Relaxed structures from a DFT study of star-C4 adsorbed on Al-terminated θ-CuAl2(001)

They can include metastable forms and reference structures, such as a clean host or a free molecule. Learned potentials proposed many of the starting structures, and made any amorphous part.

A slab (Al64C4Cu24), relaxed in rev-vdW-DF2 with the first 48 atoms held:
92
Lattice="12.0884 0 0 0 12.0884 0 0 0 22.5" pbc="T T F"
Al 3.979 0.957 6
Al 10.023 0.957 6
Al 0.957 2.065 6
Al 7.001 2.065 6
Al 5.088 3.979 6
Al 11.132 3.979 6
Al 2.065 5.088 6
Al 8.11 5.088 6
Al 3.979 7.001 6
Al 10.023 7.001 6
Al 0.957 8.11 6
Al 7.001 8.11 6
Al 5.088 10.023 6
Al 11.132 10.023 6
Al 2.065 11.132 6
Al 8.11 11.132 6
Cu 0 0 7.218
Cu 6.044 0 7.218
Cu 3.022 3.022 7.218
Cu 9.066 3.022 7.218
Cu 0 6.044 7.218
Cu 6.044 6.044 7.218
Cu 3.022 9.066 7.218
Cu 9.066 9.066 7.218
Al 2.065 0.957 8.435
Al 8.11 0.957 8.435
Al 5.088 2.065 8.435
Al 11.132 2.065 8.435
Al 0.957 3.979 8.435
Al 7.001 3.979 8.435
Al 3.979 5.088 8.435
Al 10.023 5.088 8.435
Al 2.065 7.001 8.435
Al 8.11 7.001 8.435
Al 5.088 8.11 8.435
Al 11.132 8.11 8.435
Al 0.957 10.023 8.435
Al 7.001 10.023 8.435
Al 3.979 11.132 8.435
Al 10.023 11.132 8.435
Cu 0 0 9.653
Cu 6.044 0 9.653
Cu 3.022 3.022 9.653
Cu 9.066 3.022 9.653
Cu 0 6.044 9.653
Cu 6.044 6.044 9.653
Cu 3.022 9.066 9.653
Cu 9.066 9.066 9.653
Al 10.041 0.947 10.771
Al 4.006 0.984 10.829
Al 0.949 2.133 10.774
Al 5.081 3.952 10.822
Al 11.104 4 10.781
Al 8.112 5.063 10.81
Al 3.947 6.999 10.816
Al 10.004 6.981 10.826
Al 6.93 8.133 10.835
Al 0.914 8.183 10.819
Al 11.056 10.075 10.845
Al 2.138 11.146 10.77
Al 8.118 11.096 10.812
Al 7.017 2.048 10.866
Al 2.011 5.081 10.906
Al 5.062 10.061 10.874
Cu 0.114 0.068 11.908
Cu 6.019 6.005 12.111
Cu 8.968 9.009 12.076
Cu 6.161 0.012 12.204
Cu 9.118 2.892 12.158
Cu 2.9 2.996 12.212
Cu 12.051 6.13 12.223
Cu 2.949 9.145 12.192
Al 8.541 0.566 13.058
Al 0.577 3.774 13.089
Al 7.003 3.913 13.12
Al 9.977 5.021 13.15
Al 3.94 5.096 13.126
Al 8.139 6.878 13.08
Al 2.126 6.986 13.123
Al 5.06 8.104 13.122
Al 11.155 8.36 13.073
Al 3.981 11.3 13.128
Al 5.072 2.108 13.161
Al 6.894 9.962 13.322
Al 2.038 1.004 13.477
Al 1.144 10.247 13.465
Al 11.037 1.659 13.624
C 0.378 0.044 13.872
C 11.258 11.359 14.244
C 9.993 0 14.305
C 11.372 9.903 14.327
Al 9.338 10.182 14.314

A slab (Al64C4Cu24), relaxed in rev-vdW-DF2 with the first 48 atoms held:
92
Lattice="12.0884 0 0 0 12.0884 0 0 0 22.5" pbc="T T F"
Al 3.979 0.957 6
Al 10.023 0.957 6
Al 0.957 2.065 6
Al 7.001 2.065 6
Al 5.088 3.979 6
Al 11.132 3.979 6
Al 2.065 5.088 6
Al 8.11 5.088 6
Al 3.979 7.001 6
Al 10.023 7.001 6
Al 0.957 8.11 6
Al 7.001 8.11 6
Al 5.088 10.023 6
Al 11.132 10.023 6
Al 2.065 11.132 6
Al 8.11 11.132 6
Cu 0 0 7.218
Cu 6.044 0 7.218
Cu 3.022 3.022 7.218
Cu 9.066 3.022 7.218
Cu 0 6.044 7.218
Cu 6.044 6.044 7.218
Cu 3.022 9.066 7.218
Cu 9.066 9.066 7.218
Al 2.065 0.957 8.435
Al 8.11 0.957 8.435
Al 5.088 2.065 8.435
Al 11.132 2.065 8.435
Al 0.957 3.979 8.435
Al 7.001 3.979 8.435
Al 3.979 5.088 8.435
Al 10.023 5.088 8.435
Al 2.065 7.001 8.435
Al 8.11 7.001 8.435
Al 5.088 8.11 8.435
Al 11.132 8.11 8.435
Al 0.957 10.023 8.435
Al 7.001 10.023 8.435
Al 3.979 11.132 8.435
Al 10.023 11.132 8.435
Cu 0 0 9.653
Cu 6.044 0 9.653
Cu 3.022 3.022 9.653
Cu 9.066 3.022 9.653
Cu 0 6.044 9.653
Cu 6.044 6.044 9.653
Cu 3.022 9.066 9.653
Cu 9.066 9.066 9.653
Al 2.062 5.098 10.699
Al 0.928 2.085 10.814
Al 6.965 2.055 10.82
Al 5.091 4 10.763
Al 11.121 4.002 10.802
Al 8.153 5.113 10.81
Al 4.022 6.971 10.778
Al 7.007 8.119 10.793
Al 0.935 8.15 10.8
Al 5.088 9.981 10.784
Al 11.132 10.075 10.832
Al 2.081 11.145 10.811
Al 4.007 0.948 10.898
Al 10.011 0.993 10.86
Al 10.067 7.017 10.861
Al 8.108 11.144 10.866
Cu 2.971 3.042 12.046
Cu 12.085 0.078 12.15
Cu 0.117 6.122 12.148
Cu 6.103 6.089 12.065
Cu 2.987 8.878 12.133
Cu 9.097 9.079 12.146
Cu 9.013 3.05 12.19
Cu 6.017 12.001 12.171
Al 6.771 3.885 12.996
Al 2.521 6.453 12.995
Al 11.269 2.265 13.09
Al 8.224 6.931 13.094
Al 11.323 8.322 13.086
Al 6.856 9.79 13.068
Al 3.925 10.913 13.135
Al 9.971 11.217 13.135
Al 8.091 0.953 13.225
Al 10.125 5.112 13.172
Al 2.043 0.815 13.292
Al 1.125 10.191 13.269
Al 0.971 4.171 13.391
Al 4.947 8.006 13.426
C 2.923 4.558 13.746
Al 5.329 1.611 13.794
C 3.397 2.067 13.876
C 3.818 3.434 14.055
Al 4.83 5.535 14.195
C 5.285 3.609 14.314
